Relaxed structures from a DFT study of Ru(acac)2(CO)2 adsorbed on Ru(0001) precovered with 3.8 NH per nm²

They can include metastable forms and reference structures, such as a clean host or a free molecule. Learned potentials proposed many of the starting structures, and made any amorphous part.

A slab (C12H20N6O6Ru101), relaxed in rev-vdW-DF2 with the first 50 atoms held:
145
Lattice="13.5531 0 0 -6.7765 11.7373 0 0 0 27.5" pbc="T T F"
Ru 0 1.565 6
Ru 2.711 1.565 6
Ru 5.421 1.565 6
Ru 8.132 1.565 6
Ru 10.842 1.565 6
Ru -1.355 3.912 6
Ru 1.355 3.912 6
Ru 4.066 3.912 6
Ru 6.777 3.912 6
Ru 9.487 3.912 6
Ru -2.711 6.26 6
Ru 0 6.26 6
Ru 2.711 6.26 6
Ru 5.421 6.26 6
Ru 8.132 6.26 6
Ru -4.066 8.607 6
Ru -1.355 8.607 6
Ru 1.355 8.607 6
Ru 4.066 8.607 6
Ru 6.776 8.607 6
Ru -5.421 10.955 6
Ru -2.711 10.955 6
Ru 0 10.955 6
Ru 2.711 10.955 6
Ru 5.421 10.955 6
Ru 1.355 0.782 8.138
Ru 4.066 0.782 8.138
Ru 6.777 0.782 8.138
Ru 9.487 0.782 8.138
Ru 12.198 0.782 8.138
Ru 0 3.13 8.138
Ru 2.711 3.13 8.138
Ru 5.421 3.13 8.138
Ru 8.132 3.13 8.138
Ru 10.843 3.13 8.138
Ru -1.355 5.477 8.138
Ru 1.355 5.477 8.138
Ru 4.066 5.477 8.138
Ru 6.777 5.477 8.138
Ru 9.487 5.477 8.138
Ru -2.711 7.825 8.138
Ru 0 7.825 8.138
Ru 2.711 7.825 8.138
Ru 5.421 7.825 8.138
Ru 8.132 7.825 8.138
Ru -4.066 10.172 8.138
Ru -1.355 10.172 8.138
Ru 1.355 10.172 8.138
Ru 4.066 10.172 8.138
Ru 6.777 10.172 8.138
Ru 5.407 1.546 10.243
Ru 9.488 3.918 10.24
Ru -2.709 10.955 10.238
Ru -0.013 1.554 10.282
Ru 2.73 1.577 10.269
Ru 8.149 1.573 10.286
Ru 10.842 1.557 10.257
Ru -1.345 3.929 10.298
Ru 1.368 3.92 10.278
Ru 4.066 3.917 10.253
Ru 6.795 3.928 10.255
Ru -2.703 6.248 10.259
Ru 0.008 6.246 10.26
Ru 2.702 6.241 10.28
Ru 5.423 6.262 10.269
Ru 8.141 6.251 10.272
Ru -4.061 8.614 10.277
Ru -1.351 8.611 10.3
Ru 1.362 8.608 10.289
Ru 4.078 8.623 10.288
Ru 6.777 8.612 10.263
Ru 0.001 10.943 10.308
Ru -5.415 10.952 10.296
Ru 2.721 10.956 10.271
Ru 5.413 10.953 10.253
Ru 1.336 0.802 12.338
Ru 6.761 0.801 12.325
Ru 0.004 3.119 12.326
Ru 5.451 3.053 12.275
Ru 2.761 7.808 12.321
Ru 5.426 7.828 12.326
Ru 8.108 7.87 12.319
Ru 4.073 0.789 12.428
Ru 10.835 3.122 12.36
Ru 2.737 3.186 12.424
Ru 8.078 3.161 12.395
Ru 1.401 5.454 12.393
Ru 4.078 5.475 12.351
Ru 6.794 5.51 12.407
Ru 9.489 5.459 12.377
Ru -2.74 7.82 12.386
Ru 0.031 7.903 12.422
Ru -4.128 10.092 12.413
Ru -1.292 10.112 12.433
Ru 1.284 10.12 12.42
Ru 6.849 10.128 12.397
Ru 9.462 0.817 12.48
Ru 12.235 0.819 12.478
Ru -1.361 5.448 12.489
Ru 4.064 10.115 12.488
N 0.093 6.286 13.632
N -2.721 10.891 13.602
N 10.859 1.661 13.696
N -2.786 6.273 13.675
N 2.609 10.908 13.661
N 5.535 10.906 13.654
C 2.898 1.752 13.887
O 5.988 2.564 14.243
O 1.907 1.135 14.399
C 7.192 3.283 14.414
O 4.541 5.064 14.379
C 7.019 4.742 14.529
C 5.834 5.536 14.508
H -2.799 10.958 14.625
H 10.883 1.647 14.723
H -2.782 6.303 14.701
H 0.126 6.285 14.658
H 2.611 10.902 14.688
H 5.562 10.926 14.681
H 5.143 7.583 14.773
H 7.875 5.25 14.983
Ru 4.053 3.118 15.073
H 8.241 1.583 15.228
C 5.848 6.862 15.235
H 6.85 7.31 15.253
C 8.079 2.644 15.467
H 9.055 3.15 15.505
C 2.453 3.699 15.747
O 4.089 1.277 16.041
O 1.461 4.108 16.198
H 5.494 6.689 16.268
H 7.603 2.709 16.463
O 5.136 3.898 16.683
H -1.596 10.752 16.964
C 4.556 1.046 17.209
H -3.3 10.944 17.423
C -2.286 11.328 17.603
C 5.384 3.321 17.796
C 5.114 1.979 18.097
H 7.004 4.585 18.398
H -2.01 11.168 18.651
C 6.061 4.201 18.816
H 5.422 5.072 19.026
H 5.416 1.615 19.077
H 6.27 3.67 19.752

A slab (C12H20N6O6Ru101), relaxed in rev-vdW-DF2 with the first 50 atoms held:
145
Lattice="13.5531 0 0 -6.7765 11.7373 0 0 0 27.5" pbc="T T F"
Ru 0 1.565 6
Ru 2.711 1.565 6
Ru 5.421 1.565 6
Ru 8.132 1.565 6
Ru 10.842 1.565 6
Ru -1.355 3.912 6
Ru 1.355 3.912 6
Ru 4.066 3.912 6
Ru 6.777 3.912 6
Ru 9.487 3.912 6
Ru -2.711 6.26 6
Ru 0 6.26 6
Ru 2.711 6.26 6
Ru 5.421 6.26 6
Ru 8.132 6.26 6
Ru -4.066 8.607 6
Ru -1.355 8.607 6
Ru 1.355 8.607 6
Ru 4.066 8.607 6
Ru 6.776 8.607 6
Ru -5.421 10.955 6
Ru -2.711 10.955 6
Ru 0 10.955 6
Ru 2.711 10.955 6
Ru 5.421 10.955 6
Ru 1.355 0.782 8.138
Ru 4.066 0.782 8.138
Ru 6.777 0.782 8.138
Ru 9.487 0.782 8.138
Ru 12.198 0.782 8.138
Ru 0 3.13 8.138
Ru 2.711 3.13 8.138
Ru 5.421 3.13 8.138
Ru 8.132 3.13 8.138
Ru 10.843 3.13 8.138
Ru -1.355 5.477 8.138
Ru 1.355 5.477 8.138
Ru 4.066 5.477 8.138
Ru 6.777 5.477 8.138
Ru 9.487 5.477 8.138
Ru -2.711 7.825 8.138
Ru 0 7.825 8.138
Ru 2.711 7.825 8.138
Ru 5.421 7.825 8.138
Ru 8.132 7.825 8.138
Ru -4.066 10.172 8.138
Ru -1.355 10.172 8.138
Ru 1.355 10.172 8.138
Ru 4.066 10.172 8.138
Ru 6.777 10.172 8.138
Ru -0.013 1.558 10.245
Ru 0.006 6.255 10.238
Ru -2.711 10.969 10.247
Ru 5.405 10.961 10.242
Ru 10.849 1.549 10.309
Ru 2.721 1.567 10.268
Ru 5.415 1.555 10.282
Ru 8.136 1.57 10.269
Ru -1.356 3.918 10.279
Ru 1.349 3.925 10.293
Ru 4.087 3.914 10.273
Ru 6.782 3.932 10.289
Ru 9.491 3.918 10.268
Ru -2.702 6.245 10.284
Ru 2.708 6.244 10.289
Ru 5.424 6.237 10.254
Ru 8.126 6.25 10.251
Ru -4.073 8.618 10.285
Ru -1.341 8.613 10.289
Ru 1.339 8.603 10.278
Ru 4.073 8.625 10.269
Ru 6.784 8.607 10.284
Ru -5.415 10.945 10.288
Ru -0.005 10.939 10.274
Ru 2.713 10.96 10.286
Ru 6.783 0.76 12.322
Ru 10.837 3.177 12.339
Ru -2.709 7.819 12.312
Ru 2.727 7.869 12.312
Ru 1.366 10.112 12.34
Ru 1.365 0.802 12.359
Ru 4.033 0.77 12.369
Ru 9.456 0.785 12.428
Ru -0.001 3.099 12.36
Ru 2.723 3.165 12.353
Ru 8.131 3.152 12.361
Ru -1.418 5.432 12.404
Ru 1.414 5.444 12.409
Ru 4.004 5.477 12.39
Ru 9.559 5.468 12.379
Ru -0.001 7.913 12.406
Ru 5.391 7.854 12.373
Ru 8.165 7.913 12.417
Ru -4.132 10.137 12.425
Ru -1.307 10.11 12.399
Ru 4.038 10.122 12.395
Ru 6.835 10.099 12.408
Ru 12.212 0.791 12.482
Ru 5.451 3.052 12.517
Ru 6.759 5.487 12.454
N -0.007 6.272 13.57
N 5.323 6.309 13.635
N 8.223 6.29 13.614
N -2.705 10.925 13.606
N 5.413 10.855 13.634
N 0.079 1.61 13.689
C 4.475 2.89 14.167
O 6.894 0.628 14.424
O 8.014 3.201 14.461
C 8.175 0.199 14.554
C 9.274 1.104 14.624
C 9.19 2.539 14.576
O 3.331 3.037 14.583
H 0.003 6.26 14.596
H 8.214 6.311 14.642
H -2.69 10.99 14.63
H 0.15 1.599 14.714
H 5.305 6.358 14.66
H 5.476 10.808 14.658
H 0.888 9.823 14.768
H 10.193 0.708 15.063
H 11.266 2.921 15.122
H 10.232 4.379 15.061
C 1.514 10.6 15.244
Ru 6.216 2.46 15.281
C 10.255 3.313 15.317
H 2.552 10.245 15.286
C 5.806 4.051 16.074
O 4.754 1.312 16.175
H 1.12 10.73 16.272
H 10.032 3.2 16.396
O 5.605 5.082 16.582
O 7.539 1.948 16.818
H -3.03 10.598 17.055
H 2.774 0.322 17.317
C 4.891 0.659 17.267
C -3.081 11.545 17.617
C 7.247 1.262 17.858
C 6.015 0.644 18.111
H 9.253 0.69 18.338
H -3.112 11.301 18.686
C 8.376 1.119 18.846
H 5.93 0.065 19.03
H 8.669 2.115 19.211
H 8.106 0.487 19.7

A slab (C12H20N6O6Ru101), relaxed in rev-vdW-DF2 with the first 50 atoms held:
145
Lattice="13.5531 0 0 -6.7765 11.7373 0 0 0 27.5" pbc="T T F"
Ru 0 1.565 6
Ru 2.711 1.565 6
Ru 5.421 1.565 6
Ru 8.132 1.565 6
Ru 10.842 1.565 6
Ru -1.355 3.912 6
Ru 1.355 3.912 6
Ru 4.066 3.912 6
Ru 6.777 3.912 6
Ru 9.487 3.912 6
Ru -2.711 6.26 6
Ru 0 6.26 6
Ru 2.711 6.26 6
Ru 5.421 6.26 6
Ru 8.132 6.26 6
Ru -4.066 8.607 6
Ru -1.355 8.607 6
Ru 1.355 8.607 6
Ru 4.066 8.607 6
Ru 6.776 8.607 6
Ru -5.421 10.955 6
Ru -2.711 10.955 6
Ru 0 10.955 6
Ru 2.711 10.955 6
Ru 5.421 10.955 6
Ru 1.355 0.782 8.138
Ru 4.066 0.782 8.138
Ru 6.777 0.782 8.138
Ru 9.487 0.782 8.138
Ru 12.198 0.782 8.138
Ru 0 3.13 8.138
Ru 2.711 3.13 8.138
Ru 5.421 3.13 8.138
Ru 8.132 3.13 8.138
Ru 10.843 3.13 8.138
Ru -1.355 5.477 8.138
Ru 1.355 5.477 8.138
Ru 4.066 5.477 8.138
Ru 6.777 5.477 8.138
Ru 9.487 5.477 8.138
Ru -2.711 7.825 8.138
Ru 0 7.825 8.138
Ru 2.711 7.825 8.138
Ru 5.421 7.825 8.138
Ru 8.132 7.825 8.138
Ru -4.066 10.172 8.138
Ru -1.355 10.172 8.138
Ru 1.355 10.172 8.138
Ru 4.066 10.172 8.138
Ru 6.777 10.172 8.138
Ru 2.713 1.561 10.247
Ru 8.143 6.253 10.243
Ru -5.43 10.95 10.239
Ru 0.005 10.953 10.234
Ru 0.024 1.549 10.287
Ru 5.434 1.552 10.268
Ru 8.124 1.556 10.277
Ru 10.84 1.57 10.272
Ru -1.361 3.921 10.277
Ru 1.363 3.934 10.303
Ru 4.064 3.922 10.27
Ru 6.795 3.925 10.281
Ru 9.499 3.916 10.287
Ru -2.709 6.235 10.284
Ru 0.004 6.247 10.25
Ru 2.708 6.252 10.252
Ru 5.425 6.251 10.308
Ru -4.074 8.61 10.269
Ru -1.35 8.624 10.267
Ru 1.365 8.614 10.279
Ru 4.058 8.619 10.273
Ru 6.79 8.602 10.277
Ru 2.701 10.949 10.27
Ru -2.708 10.957 10.302
Ru 5.416 10.952 10.279
Ru 12.219 0.787 12.32
Ru 0.017 3.133 12.329
Ru 8.106 3.071 12.339
Ru 5.479 3.15 12.324
Ru 5.439 7.847 12.343
Ru -2.698 7.888 12.321
Ru 4.091 0.81 12.382
Ru 6.733 0.839 12.39
Ru 9.466 0.767 12.362
Ru 2.724 3.13 12.371
Ru 4.139 5.427 12.414
Ru 6.715 5.427 12.413
Ru -1.43 5.463 12.403
Ru 9.562 5.459 12.412
Ru -0.028 7.821 12.364
Ru 8.148 7.817 12.373
Ru 2.702 7.9 12.392
Ru -4.01 10.097 12.423
Ru -1.417 10.121 12.412
Ru 1.394 10.087 12.398
Ru 6.805 10.144 12.354
Ru 1.378 0.795 12.457
Ru 10.875 3.116 12.452
Ru 1.383 5.459 12.48
Ru 4.092 10.197 12.516
N 8.126 6.228 13.603
N -0.079 6.266 13.64
N 2.822 6.309 13.624
N -5.429 10.877 13.634
N -0.003 10.948 13.572
N 2.769 1.622 13.675
C 4.696 9.421 14.172
O 12.21 0.944 14.415
O 9.43 0.574 14.452
C 11.908 2.267 14.519
H 0.409 3.098 14.488
C 9.378 1.926 14.566
C 10.569 2.741 14.628
H 8.096 6.264 14.628
H 2.858 6.373 14.649
O 5.151 8.361 14.585
H 0.016 10.934 14.599
H 2.798 1.587 14.701
H -0.07 6.358 14.662
H -5.479 10.852 14.659
H 7.274 1.849 15.094
C -0.523 3.081 15.108
H 7.972 3.49 15.148
H 10.437 3.727 15.08
C 8.176 2.425 15.336
H -0.828 4.118 15.292
Ru 4.205 11.15 15.272
H -0.213 2.596 16.054
C 3.045 9.976 16.063
O 5.935 10.464 16.166
H 8.41 2.291 16.411
O 2.276 9.265 16.569
O 10.766 0.819 16.802
H -4.979 10.74 16.963
C 6.453 10.938 17.235
H 7.744 9.233 17.387
C -5.775 10.31 17.595
C 11.543 0.958 17.809
C 12.71 0.22 18.052
H 11.053 2.998 18.231
H -5.506 10.486 18.643
C 11.126 2.041 18.771
H 13.276 0.468 18.948
H 10.123 1.815 19.163
H 11.826 2.149 19.607

A slab (C12H20N6O6Ru101), relaxed in rev-vdW-DF2 with the first 50 atoms held:
145
Lattice="13.5531 0 0 -6.7765 11.7373 0 0 0 27.5" pbc="T T F"
Ru 0 1.565 6
Ru 2.711 1.565 6
Ru 5.421 1.565 6
Ru 8.132 1.565 6
Ru 10.842 1.565 6
Ru -1.355 3.912 6
Ru 1.355 3.912 6
Ru 4.066 3.912 6
Ru 6.777 3.912 6
Ru 9.487 3.912 6
Ru -2.711 6.26 6
Ru 0 6.26 6
Ru 2.711 6.26 6
Ru 5.421 6.26 6
Ru 8.132 6.26 6
Ru -4.066 8.607 6
Ru -1.355 8.607 6
Ru 1.355 8.607 6
Ru 4.066 8.607 6
Ru 6.776 8.607 6
Ru -5.421 10.955 6
Ru -2.711 10.955 6
Ru 0 10.955 6
Ru 2.711 10.955 6
Ru 5.421 10.955 6
Ru 1.355 0.782 8.138
Ru 4.066 0.782 8.138
Ru 6.777 0.782 8.138
Ru 9.487 0.782 8.138
Ru 12.198 0.782 8.138
Ru 0 3.13 8.138
Ru 2.711 3.13 8.138
Ru 5.421 3.13 8.138
Ru 8.132 3.13 8.138
Ru 10.843 3.13 8.138
Ru -1.355 5.477 8.138
Ru 1.355 5.477 8.138
Ru 4.066 5.477 8.138
Ru 6.777 5.477 8.138
Ru 9.487 5.477 8.138
Ru -2.711 7.825 8.138
Ru 0 7.825 8.138
Ru 2.711 7.825 8.138
Ru 5.421 7.825 8.138
Ru 8.132 7.825 8.138
Ru -4.066 10.172 8.138
Ru -1.355 10.172 8.138
Ru 1.355 10.172 8.138
Ru 4.066 10.172 8.138
Ru 6.777 10.172 8.138
Ru 5.405 1.547 10.24
Ru -2.709 10.953 10.24
Ru -0.021 1.561 10.29
Ru 2.726 1.577 10.264
Ru 8.151 1.576 10.284
Ru 10.835 1.563 10.271
Ru -1.344 3.916 10.271
Ru 1.36 3.921 10.284
Ru 4.067 3.917 10.253
Ru 6.796 3.927 10.259
Ru 9.499 3.91 10.263
Ru -2.693 6.244 10.292
Ru 2.708 6.248 10.271
Ru 0.001 6.255 10.265
Ru 5.428 6.26 10.268
Ru 8.139 6.26 10.265
Ru -4.065 8.615 10.278
Ru -1.349 8.616 10.286
Ru 1.356 8.603 10.29
Ru 4.079 8.622 10.288
Ru 6.783 8.604 10.263
Ru -5.412 10.949 10.293
Ru -0.003 10.944 10.303
Ru 5.411 10.947 10.254
Ru 2.718 10.954 10.27
Ru 1.333 0.814 12.342
Ru 6.753 0.801 12.321
Ru 5.448 3.053 12.275
Ru 9.487 5.508 12.329
Ru -2.742 7.779 12.33
Ru 2.762 7.809 12.318
Ru 5.423 7.821 12.325
Ru 8.172 7.84 12.329
Ru 4.071 0.788 12.422
Ru 0.033 3.097 12.387
Ru 8.078 3.145 12.399
Ru 2.727 3.183 12.426
Ru 1.428 5.476 12.393
Ru 4.075 5.471 12.351
Ru 6.798 5.504 12.401
Ru 0.008 7.914 12.415
Ru -4.145 10.095 12.414
Ru -1.288 10.12 12.428
Ru 1.285 10.12 12.406
Ru 6.844 10.125 12.389
Ru 9.442 0.797 12.476
Ru 12.232 0.763 12.478
Ru 10.816 3.146 12.487
Ru -1.368 5.51 12.486
Ru 4.065 10.104 12.492
N 0.091 6.345 13.624
N -2.725 10.883 13.592
N 10.815 1.571 13.687
N -1.304 3.908 13.661
N 2.602 10.886 13.663
N 5.535 10.866 13.674
C 2.908 1.746 13.889
O 5.985 2.563 14.245
O 1.925 1.12 14.404
C 7.196 3.269 14.418
O 4.558 5.07 14.375
C 7.039 4.732 14.515
C 5.857 5.536 14.491
H 0.139 6.32 14.649
H -2.806 10.953 14.615
H 10.842 1.546 14.714
H -1.234 3.868 14.685
H 5.187 7.593 14.738
H 2.597 10.885 14.689
H 5.56 10.881 14.7
H 7.901 5.237 14.965
Ru 4.054 3.127 15.073
H 8.225 1.565 15.247
C 5.882 6.866 15.209
H 6.889 7.304 15.23
C 8.069 2.628 15.481
H 9.048 3.129 15.526
C 2.444 3.703 15.726
O 4.087 1.291 16.048
O 1.438 4.098 16.16
H 5.518 6.708 16.241
H 7.585 2.699 16.472
O 5.133 3.913 16.681
H -1.587 10.773 16.986
C 4.553 1.064 17.218
H -3.296 10.956 17.425
C -2.286 11.347 17.615
C 5.379 3.341 17.797
C 5.109 2.001 18.103
H 6.967 4.654 18.381
H -2.02 11.191 18.667
C 6.051 4.227 18.815
H 5.411 1.64 19.085
H 5.385 5.069 19.058
H 6.301 3.688 19.736

A slab (C12H20N6O6Ru101), relaxed in rev-vdW-DF2 with the first 50 atoms held:
145
Lattice="13.5531 0 0 -6.7765 11.7373 0 0 0 27.5" pbc="T T F"
Ru 0 1.565 6
Ru 2.711 1.565 6
Ru 5.421 1.565 6
Ru 8.132 1.565 6
Ru 10.842 1.565 6
Ru -1.355 3.912 6
Ru 1.355 3.912 6
Ru 4.066 3.912 6
Ru 6.777 3.912 6
Ru 9.487 3.912 6
Ru -2.711 6.26 6
Ru 0 6.26 6
Ru 2.711 6.26 6
Ru 5.421 6.26 6
Ru 8.132 6.26 6
Ru -4.066 8.607 6
Ru -1.355 8.607 6
Ru 1.355 8.607 6
Ru 4.066 8.607 6
Ru 6.776 8.607 6
Ru -5.421 10.955 6
Ru -2.711 10.955 6
Ru 0 10.955 6
Ru 2.711 10.955 6
Ru 5.421 10.955 6
Ru 1.355 0.782 8.138
Ru 4.066 0.782 8.138
Ru 6.777 0.782 8.138
Ru 9.487 0.782 8.138
Ru 12.198 0.782 8.138
Ru 0 3.13 8.138
Ru 2.711 3.13 8.138
Ru 5.421 3.13 8.138
Ru 8.132 3.13 8.138
Ru 10.843 3.13 8.138
Ru -1.355 5.477 8.138
Ru 1.355 5.477 8.138
Ru 4.066 5.477 8.138
Ru 6.777 5.477 8.138
Ru 9.487 5.477 8.138
Ru -2.711 7.825 8.138
Ru 0 7.825 8.138
Ru 2.711 7.825 8.138
Ru 5.421 7.825 8.138
Ru 8.132 7.825 8.138
Ru -4.066 10.172 8.138
Ru -1.355 10.172 8.138
Ru 1.355 10.172 8.138
Ru 4.066 10.172 8.138
Ru 6.777 10.172 8.138
Ru 2.713 1.562 10.247
Ru 8.13 6.244 10.25
Ru -0.001 6.262 10.245
Ru -0.001 10.955 10.227
Ru 5.423 10.957 10.23
Ru 0 1.541 10.293
Ru 5.425 1.542 10.295
Ru 8.12 1.554 10.28
Ru 10.862 1.56 10.283
Ru -1.36 3.927 10.269
Ru 1.367 3.921 10.292
Ru 4.058 3.916 10.282
Ru 6.787 3.934 10.284
Ru 9.492 3.919 10.27
Ru -2.711 6.244 10.295
Ru 2.71 6.242 10.294
Ru 5.431 6.252 10.259
Ru -4.074 8.6 10.261
Ru -1.334 8.621 10.291
Ru 1.342 8.62 10.29
Ru 4.077 8.625 10.282
Ru 6.78 8.609 10.3
Ru 2.712 10.948 10.303
Ru -5.434 10.952 10.279
Ru -2.691 10.959 10.287
Ru 9.492 0.831 12.324
Ru -0.049 3.094 12.325
Ru 5.484 3.113 12.332
Ru 8.126 3.074 12.337
Ru 10.853 3.13 12.343
Ru -2.698 7.886 12.325
Ru 2.714 7.889 12.33
Ru -4.064 10.11 12.332
Ru 1.356 0.775 12.394
Ru 4.075 0.781 12.389
Ru 6.775 0.88 12.421
Ru 12.209 0.868 12.424
Ru 2.71 3.213 12.411
Ru -1.423 5.435 12.414
Ru 1.425 5.433 12.424
Ru 3.994 5.439 12.419
Ru 9.56 5.44 12.415
Ru 0.001 7.823 12.392
Ru 5.394 7.828 12.383
Ru 8.162 7.914 12.414
Ru -1.425 10.139 12.419
Ru 1.43 10.124 12.423
Ru 3.995 10.121 12.425
Ru 6.841 10.143 12.413
Ru 6.774 5.447 12.47
N 2.719 1.609 13.615
N 0 6.219 13.605
N 5.333 6.261 13.647
N 8.222 6.289 13.606
N 0.006 10.97 13.568
N 5.41 10.963 13.581
H 2.745 1.637 14.641
H 0.001 6.217 14.631
H 8.171 6.303 14.64
H -0.002 10.978 14.595
H 5.404 10.968 14.607
H 5.326 6.289 14.674
H 10.962 4.242 15.078
H 7.021 8.703 15.073
O 5.058 3.254 15.481
H 10.635 2.615 15.673
C 10.896 3.631 16
C 5.803 3.783 16.192
C 7.268 8.703 16.153
H 8.367 8.686 16.215
H -1.674 3.63 16.488
O 8.626 3.943 16.467
O 7.26 6.368 16.466
H 6.887 9.629 16.602
C 6.702 7.48 16.811
C 9.816 4.186 16.882
Ru 6.935 4.563 17.458
C 5.632 7.609 17.706
H 5.248 8.617 17.854
C 10.177 4.919 18.029
H -2.308 5.028 18.21
C 6.842 2.973 18.419
C 5.004 6.589 18.444
O 5.32 5.349 18.474
O 8.038 5.504 18.93
O 6.796 1.985 19.018
C 9.321 5.536 18.951
H 2.976 6.307 19.065
C 3.836 6.938 19.331
H 3.553 7.993 19.251
H -4.019 7.361 20.042
C -3.651 6.326 20.095
H -2.555 6.33 20.084
H 4.095 6.709 20.376
H 9.547 5.907 21.047
